Relaxed structures: Fm-3m BaO(100) on P-3m1 CaCd2Sb2(0001)

6 cells of BaO(100) on 5 of CaCd2Sb2(0001), with [01-1] along [1-100]; the film is strained by +3.6% and −0.3% in the plane and −0.9% along its normal. The learned potential PET-MAD placed the film on the substrate, for up to three pairs of terminations. DFT then relaxed up to 6 Å on each side of the interface, with the rest of the substrate held and the rest of the film rigid, and the same atoms of each slab alone.

The interface (42 Ba, 15 Ca, 30 Cd, 42 O and 30 Sb atoms), relaxed in r2SCAN+rVV10:
159
Lattice="0 8.0813 0 -11.6644 -4.0407 0 0 0 53.76" pbc="T T F"
Cd -9.334 -2.693 7.254
Cd -7.001 1.348 7.254
Cd -2.335 1.348 7.254
Cd -4.668 5.389 7.254
Cd -0.002 5.389 7.254
Sb -7.001 -1.343 7.797
Sb -9.334 2.697 7.797
Sb -4.668 2.697 7.797
Sb -0.002 2.697 7.797
Sb -2.335 6.738 7.797
Ca -9.331 0 9.762
Ca -4.665 0 9.762
Ca 0.001 0 9.762
Ca -6.998 4.041 9.762
Ca -2.332 4.041 9.762
Sb -9.331 -2.694 11.532
Sb -6.999 1.347 11.532
Sb -2.333 1.347 11.532
Sb -4.666 5.388 11.532
Sb 0 5.388 11.532
Cd -6.999 -1.347 12.546
Cd -9.331 2.694 12.546
Cd -4.666 2.694 12.546
Cd 0 2.694 12.546
Cd -2.333 6.734 12.546
Cd -9.331 -2.694 14.51
Cd -6.999 1.347 14.51
Cd -2.333 1.347 14.51
Cd -4.666 5.388 14.51
Cd 0 5.388 14.51
Sb -6.999 -1.347 15.525
Sb -9.331 2.694 15.525
Sb -4.666 2.694 15.525
Sb 0 2.694 15.525
Sb -2.333 6.734 15.525
Ca -9.331 0 17.318
Ca -4.666 0 17.318
Ca 0 0 17.318
Ca -6.999 4.041 17.318
Ca -2.333 4.041 17.318
Sb -9.331 -2.694 19.111
Sb -6.999 1.347 19.111
Sb -2.333 1.347 19.111
Sb -4.666 5.388 19.111
Sb 0 5.388 19.111
Cd -6.999 -1.347 20.125
Cd -9.331 2.694 20.125
Cd -4.666 2.694 20.125
Cd 0 2.694 20.125
Cd -2.333 6.734 20.125
Cd -9.331 -2.694 22.089
Cd -6.999 1.347 22.089
Cd -2.333 1.347 22.089
Cd -4.666 5.388 22.089
Cd 0 5.388 22.089
Sb -6.997 -1.351 23.127
Sb -9.337 2.702 23.084
Sb -4.658 2.702 23.084
Sb -0.009 2.692 23.088
Sb -2.322 6.733 23.088
Ca -9.382 0.013 24.837
Ca -4.611 0.014 24.839
Ca -0.008 0.033 24.923
Ca -6.998 4.008 24.872
Ca -2.323 4.074 24.925
Sb -6.998 1.418 26.625
Sb -11.498 1.357 26.737
Sb -2.494 1.357 26.741
Sb -9.494 -2.633 26.879
Cd -6.996 -1.36 26.871
Sb -4.501 5.448 26.884
Cd -9.168 2.754 27.811
Cd -4.827 2.75 27.811
Cd -0.419 2.828 27.775
Cd -1.901 6.87 27.782
Ba -6.992 4.9 30.009
Ba -10.956 -3.408 30.137
O -9.008 2.781 30.107
O -4.986 2.776 30.107
O -0.879 2.82 30.09
Ba -3.018 4.651 30.13
O -1.45 6.852 30.092
Ba -10.677 0.598 30.203
Ba -7.002 0.645 30.154
Ba -3.319 0.588 30.203
O -8.82 -1.224 30.463
O -5.195 -1.209 30.465
O -10.918 -3.369 32.815
Ba -8.911 2.732 32.847
Ba -5.078 2.727 32.845
Ba -1.149 2.7 32.849
O -6.992 4.7 32.84
O -3.071 4.71 32.81
Ba -1.173 6.742 32.845
Ba -8.913 -1.373 32.926
Ba -5.067 -1.381 32.924
O -10.921 0.759 32.857
O -6.999 0.795 32.882
O -3.068 0.758 32.856
Ba -10.882 -3.34 35.602
O -8.938 -1.319 35.602
O -5.05 -1.319 35.602
Ba -10.882 0.701 35.602
Ba -6.994 0.701 35.602
Ba -3.106 0.701 35.602
O -8.938 2.721 35.602
O -5.05 2.721 35.602
O -1.162 2.721 35.602
Ba -6.994 4.742 35.602
Ba -3.106 4.742 35.602
O -1.162 6.762 35.602
O -10.882 -3.34 38.337
Ba -8.938 -1.319 38.337
Ba -5.05 -1.319 38.337
O -10.882 0.701 38.337
O -6.994 0.701 38.337
O -3.106 0.701 38.337
Ba -8.938 2.721 38.337
Ba -5.05 2.721 38.337
Ba -1.162 2.721 38.337
O -6.994 4.742 38.337
O -3.106 4.742 38.337
Ba -1.162 6.762 38.337
Ba -10.882 -3.34 41.072
O -8.938 -1.319 41.072
O -5.05 -1.319 41.072
Ba -10.882 0.701 41.072
Ba -6.994 0.701 41.072
Ba -3.106 0.701 41.072
O -8.938 2.721 41.072
O -5.05 2.721 41.072
O -1.162 2.721 41.072
Ba -6.994 4.742 41.072
Ba -3.106 4.742 41.072
O -1.162 6.762 41.072
Ba -8.933 -1.315 43.823
Ba -5.045 -1.315 43.823
Ba -8.933 2.725 43.823
Ba -5.045 2.725 43.823
Ba -1.157 2.725 43.823
Ba -1.157 6.766 43.823
O -10.894 -3.339 43.882
O -10.894 0.702 43.882
O -7.005 0.702 43.882
O -3.117 0.702 43.882
O -7.005 4.743 43.882
O -3.117 4.743 43.882
O -8.946 -1.331 46.389
O -5.058 -1.331 46.389
O -8.946 2.71 46.389
O -5.058 2.71 46.389
O -1.17 2.71 46.389
O -1.17 6.751 46.389
Ba -10.883 -3.341 46.514
Ba -10.883 0.7 46.514
Ba -6.995 0.7 46.514
Ba -3.107 0.7 46.514
Ba -6.995 4.74 46.514
Ba -3.107 4.74 46.514

The strained slab of Fm-3m BaO(100) alone (42 Ba and 42 O atoms), relaxed in r2SCAN+rVV10:
84
Lattice="0 8.0813 0 -11.6644 -4.0407 0 0 0 30.24" pbc="T T F"
Ba -10.883 -3.275 6.957
Ba -10.878 0.768 6.956
Ba -6.993 0.77 6.955
Ba -3.105 0.772 6.953
Ba -6.993 4.812 6.954
Ba -3.102 4.805 6.956
O -8.937 -1.347 7.081
O -5.051 -1.348 7.081
O -8.932 2.692 7.08
O -5.045 2.69 7.08
O -1.165 2.695 7.08
O -1.154 6.735 7.08
O -10.88 -3.287 9.572
Ba -8.936 -1.261 9.646
Ba -5.049 -1.255 9.644
O -10.879 0.755 9.574
O -6.991 0.754 9.574
O -3.103 0.754 9.573
Ba -8.935 2.78 9.647
Ba -5.048 2.784 9.646
Ba -1.161 2.785 9.646
O -6.991 4.795 9.573
O -3.102 4.792 9.572
Ba -1.161 6.826 9.645
Ba -10.877 -3.285 12.394
O -8.933 -1.264 12.394
O -5.045 -1.264 12.394
Ba -10.877 0.756 12.394
Ba -6.988 0.756 12.394
Ba -3.1 0.756 12.394
O -8.933 2.776 12.394
O -5.045 2.776 12.394
O -1.156 2.776 12.394
Ba -6.988 4.797 12.394
Ba -3.1 4.797 12.394
O -1.156 6.817 12.394
O -10.877 -3.285 15.129
Ba -8.933 -1.264 15.129
Ba -5.045 -1.264 15.129
O -10.877 0.756 15.129
O -6.988 0.756 15.129
O -3.1 0.756 15.129
Ba -8.933 2.776 15.129
Ba -5.045 2.776 15.129
Ba -1.156 2.776 15.129
O -6.988 4.797 15.129
O -3.1 4.797 15.129
Ba -1.156 6.817 15.129
Ba -10.877 -3.285 17.864
O -8.933 -1.264 17.864
O -5.045 -1.264 17.864
Ba -10.877 0.756 17.864
Ba -6.988 0.756 17.864
Ba -3.1 0.756 17.864
O -8.933 2.776 17.864
O -5.045 2.776 17.864
O -1.156 2.776 17.864
Ba -6.988 4.797 17.864
Ba -3.1 4.797 17.864
O -1.156 6.817 17.864
Ba -8.928 -1.261 20.615
Ba -5.04 -1.261 20.615
Ba -8.928 2.78 20.615
Ba -5.04 2.78 20.615
Ba -1.151 2.78 20.615
Ba -1.151 6.821 20.615
O -10.888 -3.284 20.674
O -10.888 0.757 20.674
O -7 0.757 20.674
O -3.112 0.757 20.674
O -7 4.798 20.674
O -3.112 4.798 20.674
O -8.94 -1.276 23.182
O -5.052 -1.276 23.182
O -8.94 2.765 23.182
O -5.052 2.765 23.182
O -1.164 2.765 23.182
O -1.164 6.806 23.182
Ba -10.878 -3.286 23.306
Ba -10.878 0.754 23.306
Ba -6.99 0.754 23.306
Ba -3.102 0.755 23.306
Ba -6.99 4.795 23.306
Ba -3.102 4.795 23.306
